Relaxed point defects in LaGaO3 (R-3c)

Each is one defect in a periodic cell, named by the atoms that it adds and removes. Nearby atoms may have rearranged, and its site needn't be the most stable one. Unless it was free, the lattice is the bulk crystal's, which may come from another functional.

One La vacancy (Ga16La15O48, net moment 1 μB), relaxed in r2SCAN:
79
Lattice="-5.5308 3.1932 8.9003 -5.5308 -3.1932 -8.9003 0 0 26.701" pbc="T T T"
Ga -5.548 -3.168 -8.813
O -5.179 -2.579 -5.546
O -6.814 -2.004 -3.235
Ga -5.533 -3.181 -2.312
La -8.293 -1.592 -1.088
O -5.21 -1.641 -0.98
O -9.488 -0.557 1.042
O -6.773 -0.947 1.149
O -3.956 -0.427 1.341
Ga -8.349 -1.551 2.255
La -5.541 -0.059 3.381
O -4.121 -2.082 3.474
O -7.946 -0.12 3.483
Ga -8.262 1.505 4.496
O -3.878 0.41 5.378
O -5.933 -1.57 5.516
O -6.673 1.152 5.564
O -9.392 0.604 5.789
Ga -5.539 -0.014 6.66
O -4.284 -1.105 7.7
La -5.542 -3.182 7.79
O -7.079 -0.531 7.785
O -1.52 -0.549 7.764
O -5.168 1.546 7.783
La -8.285 1.58 7.782
Ga -2.776 -1.57 8.891
La -0.1 0.028 9.934
O -3.032 0.079 9.899
O -6.874 2.109 9.894
O -8.736 -0.032 9.981
La -5.479 0.091 10.029
O -6.751 -2.014 10.066
Ga -8.289 1.454 11.026
O -7.024 0.534 12.14
O -1.376 0.472 12.087
La -8.254 -1.616 12.207
La -2.824 -1.514 12.234
O -4.123 0.73 12.22
O -5.3 -1.732 12.379
Ga -5.541 0.079 13.328
O -6.873 -0.968 14.43
La -5.572 -3.091 14.526
La -8.247 1.5 14.54
O -5.835 1.561 14.523
La -2.865 1.602 14.46
O -9.638 -0.516 14.588
O -4.082 -0.525 14.568
Ga -2.787 -1.579 15.592
O -4.295 -2.155 16.712
O -8.017 -0.034 16.747
La -5.535 -0.007 16.671
O -4.31 2.044 16.699
O -2.422 -0.045 16.765
Ga -2.774 1.574 17.815
O -5.942 -1.451 18.712
La -8.316 -1.5 18.872
O -3.951 0.435 19.035
O -9.54 0.63 18.957
O -6.788 1.139 18.959
Ga -5.622 -0.018 19.987
Ga -0.026 -0.008 20.03
O -1.677 -0.646 21.005
O -4.508 -1.414 21.135
O -7.186 -0.538 21.077
O -5.153 1.44 21.251
Ga -8.303 -1.449 22.332
Ga -5.53 3.178 22.252
O -3.13 0.037 23.194
O -8.699 0.068 23.348
O -6.839 2.148 23.317
La -5.557 0.041 23.397
Ga -2.794 1.57 24.458
O -7.036 0.513 25.524
O -1.506 0.486 25.458
O -4.266 0.984 25.596
Ga -5.517 0.012 26.725
O -5.829 1.701 27.686
La -8.278 1.533 27.762
O -4.27 2 29.956
